Relaxed structures from a DFT study of these cases:
- Al in place of one Si atom in the top plane of the Si-terminated ZrSi2(021) surface; axes c < a < b
- Al in place of one Si atom 0.4 Å below the Si-terminated ZrSi2(021) surface; axes c < a < b
- Al in place of one Si atom 5.3 Å below the Si-terminated ZrSi2(021) surface; axes c < a < b
- Al in place of one Si atom 5.6 Å below the Si-terminated ZrSi2(021) surface; axes c < a < b

They can include metastable forms, forms that only their symmetry keeps from distorting, and reference structures, such as a clean host or a free molecule. Many lattices were held, and may come from another functional. Learned potentials proposed many of the starting structures, and made any amorphous part.

A slab (32 Si and 16 Zr atoms), relaxed in rev-vdW-DF2 with the first 16 atoms held:
48
Lattice="8.4584 0 0 -1.6152 7.2137 0 0 0 25.7" pbc="T T F"
Si 7.926 1.775 5.5
Si 7.119 5.381 5.5
Si 4.59 1.028 5.852
Si 3.782 4.634 5.852
Zr 1.922 0.43 6.544
Zr 1.115 4.037 6.544
Zr 6.049 3.248 6.8
Zr 5.241 6.855 6.8
Si 3.381 2.651 7.493
Si 2.574 6.258 7.493
Si 0.045 1.904 7.844
Si -0.763 5.511 7.844
Si 6.331 1.417 8.789
Si 5.524 5.024 8.789
Si 2.995 0.67 9.141
Si 2.187 4.277 9.141
Zr 0.325 0.073 9.842
Zr -0.483 3.68 9.842
Zr 4.46 2.893 10.144
Zr 3.652 6.5 10.144
Si 1.799 2.299 10.796
Si 0.992 5.905 10.796
Si 6.898 1.547 11.132
Si 6.091 5.154 11.132
Si 4.765 1.069 12.141
Si 3.958 4.676 12.141
Si 1.394 0.314 12.456
Si 0.587 3.921 12.456
Zr 6.386 3.327 13.114
Zr 5.578 6.934 13.113
Zr 2.873 2.541 13.412
Zr 2.066 6.147 13.412
Si 0.2 1.942 14.084
Si -0.608 5.549 14.084
Si 5.398 1.214 14.508
Si 4.59 4.821 14.508
Si 3.219 0.724 15.405
Si 2.412 4.331 15.405
Si 7.415 3.558 15.818
Si 6.607 7.165 15.818
Zr 4.712 2.955 16.468
Zr 3.904 6.562 16.467
Zr 1.28 2.183 16.649
Zr 0.472 5.79 16.649
Si 7.133 1.594 17.33
Si 6.326 5.201 17.33
Si 3.427 0.771 17.741
Si 2.62 4.378 17.742

A slab (1 Al, 31 Si and 16 Zr atoms), relaxed in rev-vdW-DF2 with the first 16 atoms held:
48
Lattice="8.4584 0 0 -1.6152 7.2137 0 0 0 25.7" pbc="T T F"
Si 7.926 1.775 5.5
Si 7.119 5.381 5.5
Si 4.59 1.028 5.852
Si 3.782 4.634 5.852
Zr 1.922 0.43 6.544
Zr 1.115 4.037 6.544
Zr 6.049 3.248 6.8
Zr 5.241 6.855 6.8
Si 3.381 2.651 7.493
Si 2.574 6.258 7.493
Si 0.045 1.904 7.844
Si -0.763 5.511 7.844
Si 6.331 1.417 8.789
Si 5.524 5.024 8.789
Si 2.995 0.67 9.141
Si 2.187 4.277 9.141
Zr 0.325 0.072 9.843
Zr -0.481 3.681 9.845
Zr 4.46 2.893 10.142
Zr 3.653 6.501 10.142
Si 1.799 2.299 10.799
Si 0.992 5.905 10.8
Si 6.897 1.546 11.13
Si 6.083 5.152 11.132
Si 4.758 1.067 12.129
Si 3.932 4.67 12.129
Si 1.394 0.313 12.459
Si 0.591 3.922 12.461
Zr 6.386 3.324 13.112
Zr 5.574 6.935 13.112
Zr 2.871 2.525 13.426
Zr 2.057 6.161 13.427
Si 0.202 1.935 14.091
Si -0.61 5.554 14.084
Si 5.374 1.208 14.49
Si 4.582 4.816 14.474
Si 2.408 4.326 15.403
Si 3.251 0.736 15.509
Si 7.429 3.56 15.797
Si 6.623 7.167 15.81
Zr 4.741 2.995 16.42
Zr 3.947 6.535 16.416
Zr 1.255 2.194 16.673
Zr 0.466 5.771 16.663
Si 7.096 1.589 17.299
Si 6.333 5.207 17.308
Si 2.63 4.377 17.749
Al 3.417 0.77 18.012

A slab (1 Al, 31 Si and 16 Zr atoms), relaxed in rev-vdW-DF2 with the first 16 atoms held:
48
Lattice="8.4584 0 0 -1.6152 7.2137 0 0 0 25.7" pbc="T T F"
Si 7.926 1.775 5.5
Si 7.119 5.381 5.5
Si 4.59 1.028 5.852
Si 3.782 4.634 5.852
Zr 1.922 0.43 6.544
Zr 1.115 4.037 6.544
Zr 6.049 3.248 6.8
Zr 5.241 6.855 6.8
Si 3.381 2.651 7.493
Si 2.574 6.258 7.493
Si 0.045 1.904 7.844
Si -0.763 5.511 7.844
Si 6.331 1.417 8.789
Si 5.524 5.024 8.789
Si 2.995 0.67 9.141
Si 2.187 4.277 9.141
Zr 0.322 0.072 9.842
Zr -0.484 3.679 9.843
Zr 4.458 2.89 10.142
Zr 3.653 6.502 10.141
Si 1.795 2.294 10.801
Si 0.987 5.905 10.802
Si 6.9 1.546 11.132
Si 6.087 5.151 11.133
Si 4.776 1.07 12.149
Si 3.946 4.672 12.127
Si 1.397 0.311 12.448
Si 0.589 3.922 12.449
Zr 6.39 3.326 13.114
Zr 5.581 6.932 13.113
Zr 2.869 2.534 13.41
Zr 2.065 6.149 13.401
Si 0.189 1.936 14.119
Si -0.61 5.55 14.105
Si 5.418 1.214 14.532
Si 4.578 4.814 14.472
Si 3.227 0.715 15.399
Si 2.388 4.332 15.386
Si 7.445 3.592 15.815
Si 6.644 7.14 15.812
Zr 4.677 2.993 16.428
Zr 3.894 6.502 16.433
Zr 1.326 2.182 16.645
Zr 0.48 5.799 16.673
Si 6.323 5.202 17.347
Al 7.076 1.584 17.406
Si 3.482 0.78 17.733
Si 2.617 4.374 17.727

A slab (1 Al, 31 Si and 16 Zr atoms), relaxed in rev-vdW-DF2 with the first 16 atoms held:
48
Lattice="8.4584 0 0 -1.6152 7.2137 0 0 0 25.7" pbc="T T F"
Si 7.926 1.775 5.5
Si 7.119 5.381 5.5
Si 4.59 1.028 5.852
Si 3.782 4.634 5.852
Zr 1.922 0.43 6.544
Zr 1.115 4.037 6.544
Zr 6.049 3.248 6.8
Zr 5.241 6.855 6.8
Si 3.381 2.651 7.493
Si 2.574 6.258 7.493
Si 0.045 1.904 7.844
Si -0.763 5.511 7.844
Si 6.331 1.417 8.789
Si 5.524 5.024 8.789
Si 2.995 0.67 9.141
Si 2.187 4.277 9.141
Zr 0.32 0.073 9.845
Zr -0.484 3.679 9.846
Zr 4.459 2.89 10.143
Zr 3.651 6.502 10.142
Si 1.792 2.292 10.807
Si 0.982 5.908 10.805
Si 6.893 1.547 11.131
Si 6.083 5.149 11.132
Si 4.761 1.068 12.142
Si 3.933 4.67 12.12
Si 1.396 0.311 12.446
Si 0.593 3.919 12.433
Zr 6.382 3.328 13.119
Zr 5.568 6.932 13.101
Zr 2.87 2.535 13.422
Zr 2.06 6.147 13.412
Si 0.186 1.945 14.107
Si -0.621 5.521 14.139
Si 5.39 1.214 14.526
Si 4.549 4.816 14.47
Si 3.197 0.715 15.418
Si 2.37 4.327 15.402
Si 6.635 7.163 15.644
Si 7.44 3.551 15.792
Zr 4.686 3.009 16.431
Zr 3.894 6.505 16.444
Zr 1.287 2.156 16.658
Zr 0.47 5.806 16.678
Si 6.248 5.192 17.298
Si 3.548 0.807 17.748
Si 2.601 4.364 17.735
Al 7.998 0.321 18.135

A slab (1 Al, 31 Si and 16 Zr atoms), relaxed in rev-vdW-DF2 with the first 16 atoms held:
48
Lattice="8.4584 0 0 -1.6152 7.2137 0 0 0 25.7" pbc="T T F"
Si 7.926 1.775 5.5
Si 7.119 5.381 5.5
Si 4.59 1.028 5.852
Si 3.782 4.634 5.852
Zr 1.922 0.43 6.544
Zr 1.115 4.037 6.544
Zr 6.049 3.248 6.8
Zr 5.241 6.855 6.8
Si 3.381 2.651 7.493
Si 2.574 6.258 7.493
Si 0.045 1.904 7.844
Si -0.763 5.511 7.844
Si 6.331 1.417 8.789
Si 5.524 5.024 8.789
Si 2.995 0.67 9.141
Si 2.187 4.277 9.141
Zr 0.31 0.072 9.794
Zr -0.495 3.676 9.839
Zr 4.46 2.894 10.136
Zr 3.655 6.499 10.137
Si 1.794 2.308 10.79
Si 0.991 5.893 10.791
Si 6.905 1.525 11.151
Si 6.114 5.184 11.152
Si 4.712 1.058 12.135
Si 3.963 4.676 12.129
Al 1.374 0.309 12.452
Si 0.564 3.915 12.462
Zr 6.357 3.318 13.12
Zr 5.507 6.921 13.153
Zr 2.865 2.581 13.431
Zr 2.079 6.106 13.433
Si 0.167 1.942 14.104
Si -0.636 5.53 14.103
Si 5.339 1.209 14.512
Si 4.541 4.798 14.515
Si 3.152 0.711 15.383
Si 2.375 4.32 15.442
Si 7.395 3.553 15.802
Si 6.575 7.158 15.834
Zr 4.685 2.943 16.486
Zr 3.87 6.559 16.477
Zr 1.243 2.175 16.685
Zr 0.436 5.779 16.687
Si 7.096 1.6 17.343
Si 6.291 5.183 17.338
Si 3.393 0.761 17.731
Si 2.592 4.371 17.775

A slab (1 Al, 31 Si and 16 Zr atoms), relaxed in rev-vdW-DF2 with the first 16 atoms held:
48
Lattice="8.4584 0 0 -1.6152 7.2137 0 0 0 25.7" pbc="T T F"
Si 7.926 1.775 5.5
Si 7.119 5.381 5.5
Si 4.59 1.028 5.852
Si 3.782 4.634 5.852
Zr 1.922 0.43 6.544
Zr 1.115 4.037 6.544
Zr 6.049 3.248 6.8
Zr 5.241 6.855 6.8
Si 3.381 2.651 7.493
Si 2.574 6.258 7.493
Si 0.045 1.904 7.844
Si -0.763 5.511 7.844
Si 6.331 1.417 8.789
Si 5.524 5.024 8.789
Si 2.995 0.67 9.141
Si 2.187 4.277 9.141
Zr 0.324 0.078 9.859
Zr -0.496 3.671 9.852
Zr 4.458 2.933 10.106
Zr 3.669 6.464 10.107
Si 1.801 2.298 10.822
Si 0.993 5.907 10.821
Si 6.814 1.525 11.138
Si 6.076 5.151 11.146
Al 4.565 1.024 12.073
Si 3.927 4.67 12.159
Si 1.364 0.313 12.485
Si 0.537 3.906 12.473
Zr 6.333 3.317 13.135
Zr 5.529 6.921 13.137
Zr 2.793 2.568 13.484
Zr 2.003 6.088 13.484
Si 0.142 1.93 14.116
Si -0.668 5.531 14.108
Si 5.277 1.185 14.474
Si 4.539 4.808 14.54
Si 3.153 0.707 15.444
Si 2.363 4.32 15.47
Si 7.364 3.542 15.835
Si 6.557 7.156 15.833
Zr 4.666 2.931 16.493
Zr 3.854 6.562 16.494
Zr 1.227 2.168 16.703
Zr 0.413 5.776 16.696
Si 7.08 1.581 17.346
Si 6.265 5.188 17.343
Si 3.37 0.753 17.785
Si 2.57 4.368 17.795
